Relaxed crystal structures

TaS2 (P63/mmc), no spin, relaxed in r2SCAN+rVV10:
{"group": "P6_3/mmc", "cell": {"a": 3.323, "c": 12.364}, "sites": [["Ta", "2c", "1/3", "2/3", 0.25], ["S", "4f", "1/3", "2/3", 0.6244]]}

CrS2 (P63/mmc), relaxed in r2SCAN+rVV10:
{"group": "P6_3/mmc", "cell": {"a": 3.108, "c": 12.151}, "sites": [["Cr", "2c", "1/3", "2/3", 0.25], ["S", "4f", "1/3", "2/3", 0.6304]]}

VSe2 (P63/mmc), relaxed in optB86b-vdW:
{"group": "P6_3/mmc", "cell": {"a": 3.32, "c": 12.64}, "sites": [["V", "2c", "1/3", "2/3", 0.25], ["Se", "4f", "1/3", "2/3", 0.6239]]}

VSe2 (P-3m1), no spin, relaxed in r2SCAN+rVV10:
{"group": "P-3m1", "cell": {"a": 3.331, "c": 6.214}, "sites": [["V", "1a", 0, 0, 0], ["Se", "2d", "1/3", "2/3", 0.2497]]}

VSe2 (Pnnm), relaxed in r2SCAN+rVV10:
{"group": "Pnnm", "cell": {"a": 5.186, "b": 6.252, "c": 3.719}, "sites": [["V", "2a", 0, 0, 0], ["Se", "4g", 0.1918, 0.3771, 0]]}
